Relaxed structures from a DFT study of the Σ19 (331)[1-10] symmetric tilt grain boundary in fcc Au

They can include metastable forms and reference structures, such as a clean host or a free molecule. Learned potentials proposed many of the starting structures, and made any amorphous part.

One form of the boundary (Au30), relaxed in r2SCAN:
{"group": "Cmc2_1", "cell": {"a": 2.916, "b": 12.713, "c": 29.092}, "sites": [["Au", "4a", 0, 0.0157, 0.3878], ["Au", "4a", 0, 0.037, 0.9884], ["Au", "4a", 0, 0.0905, 0.0861], ["Au", "4a", 0, 0.1441, 0.1825], ["Au", "4a", 0, 0.1707, 0.718], ["Au", "4a", 0, 0.1889, 0.2775], ["Au", "4a", 0, 0.2244, 0.6182], ["Au", "4a", 0, 0.2786, 0.5205], ["Au", "4a", 0, 0.3028, 0.8604], ["Au", "4a", 0, 0.3336, 0.4237], ["Au", "4a", 0, 0.3543, 0.9559], ["Au", "4a", 0, 0.3828, 0.3263], ["Au", "4a", 0, 0.406, 0.0532], ["Au", "4a", 0, 0.4583, 0.1511], ["Au", "4a", 0, 0.492, 0.7493]]}

One form of the boundary (Au52), relaxed in r2SCAN:
{"group": "Pnma", "cell": {"a": 12.713, "b": 2.916, "c": 25.289}, "sites": [["Au", "4c", 0.0085, 0.25, 0.2976], ["Au", "4c", 0.0085, 0.75, 0.2022], ["Au", "4c", 0.0386, 0.25, 0.9071], ["Au", "4c", 0.0406, 0.75, 0.5925], ["Au", "4c", 0.0921, 0.25, 0.0194], ["Au", "4c", 0.0932, 0.75, 0.4819], ["Au", "4c", 0.1456, 0.75, 0.3707], ["Au", "4c", 0.1485, 0.25, 0.1341], ["Au", "4c", 0.1723, 0.75, 0.8307], ["Au", "4c", 0.173, 0.25, 0.6714], ["Au", "4c", 0.198, 0.75, 0.2591], ["Au", "4c", 0.2224, 0.75, 0.9449], ["Au", "4c", 0.2249, 0.25, 0.5574]]}

One form of the boundary (Au28), relaxed in r2SCAN:
{"group": "Cmc2_1", "cell": {"a": 2.916, "b": 12.713, "c": 27.225}, "sites": [["Au", "4a", 0, 0.0118, 0.6592], ["Au", "4a", 0, 0.0661, 0.5527], ["Au", "4a", 0, 0.1212, 0.4482], ["Au", "4a", 0, 0.1442, 0.8114], ["Au", "4a", 0, 0.1743, 0.3405], ["Au", "4a", 0, 0.1961, 0.9135], ["Au", "4a", 0, 0.2483, 0.0178], ["Au", "4a", 0, 0.3025, 0.1211], ["Au", "4a", 0, 0.333, 0.6925], ["Au", "4a", 0, 0.3478, 0.2227], ["Au", "4a", 0, 0.3832, 0.5874], ["Au", "4a", 0, 0.4362, 0.4826], ["Au", "4a", 0, 0.4584, 0.7748], ["Au", "4a", 0, 0.492, 0.379]]}

One form of the boundary (Au26), relaxed in r2SCAN:
{"group": "C222_1", "cell": {"a": 2.916, "b": 12.713, "c": 25.353}, "sites": [["Au", "4b", 0, 0.0653, 0.25], ["Au", "8c", 0.005, 0.4274, 0.1778], ["Au", "8c", 0.0059, 0.2593, 0.8027], ["Au", "8c", 0.0062, 0.0999, 0.1304], ["Au", "8c", 0.0073, 0.4729, 0.0567], ["Au", "8c", 0.0076, 0.157, 0.0192], ["Au", "8c", 0.0077, 0.2074, 0.9082]]}

One form of the boundary (Au26), relaxed in r2SCAN:
{"group": "Cmc2_1", "cell": {"a": 2.916, "b": 12.713, "c": 25.306}, "sites": [["Au", "4a", 0, 0.0035, 0.2607], ["Au", "4a", 0, 0.0411, 0.87], ["Au", "4a", 0, 0.0939, 0.981], ["Au", "4a", 0, 0.1476, 0.0924], ["Au", "4a", 0, 0.1702, 0.6337], ["Au", "4a", 0, 0.1967, 0.2043], ["Au", "4a", 0, 0.2219, 0.5184], ["Au", "4a", 0, 0.274, 0.4057], ["Au", "4a", 0, 0.3224, 0.2927], ["Au", "4a", 0, 0.356, 0.8291], ["Au", "4a", 0, 0.4087, 0.9434], ["Au", "4a", 0, 0.4606, 0.0554], ["Au", "4a", 0, 0.489, 0.6653]]}

The cleaved cell (Au26), relaxed in r2SCAN:
26
Lattice="2.9164 0 0 -1.4582 6.3563 0 0 0 38.3063" pbc="T T F"
Au 0.724 3.26 7.335
Au 2.182 0.992 8.048
Au -0.734 5.102 8.904
Au 0.724 2.72 10.088
Au 2.182 0.331 10.905
Au -0.734 4.389 11.888
Au 0.724 2.006 12.841
Au 0.724 6.022 13.774
Au -0.734 3.698 14.722
Au 0.724 1.315 15.649
Au 0.724 5.353 16.688
Au 2.182 3.043 17.496
Au 0.724 0.674 18.489
Au 0.724 3.145 19.901
Au -0.734 5.441 20.725
Au 2.182 1.353 21.641
Au 0.724 3.693 22.678
Au -0.734 6.038 23.58
Au 2.182 2 24.534
Au 0.724 4.34 25.474
Au 0.724 0.359 26.426
Au 2.182 2.649 27.407
Au 0.724 5.027 28.223
Au 0.724 1.029 29.402
Au -0.734 3.259 30.283
Au 0.724 5.53 30.972

The cleaved cell (Au26), relaxed in r2SCAN:
26
Lattice="2.9164 0 0 -1.4582 6.3563 0 0 0 38.3063" pbc="T T F"
Au 0.893 3.883 7.333
Au 2.351 1.618 8.058
Au -0.566 5.722 8.906
Au 0.893 3.349 10.092
Au 2.351 0.954 10.908
Au -0.566 5.006 11.899
Au 0.893 2.618 12.852
Au 2.351 0.28 13.783
Au -0.566 4.285 14.74
Au 0.893 1.948 15.681
Au 0.893 5.952 16.619
Au -0.566 3.623 17.58
Au 0.893 1.222 18.509
Au 0.893 5.263 19.557
Au -0.566 2.948 20.345
Au 0.893 0.595 21.353
Au 0.893 3.066 22.758
Au -0.566 5.349 23.584
Au 2.351 1.272 24.48
Au 0.893 3.613 25.521
Au -0.566 6.029 26.427
Au 2.351 1.952 27.425
Au 0.893 4.355 28.234
Au 0.893 0.373 29.42
Au -0.566 2.61 30.285
Au 0.893 4.881 30.973
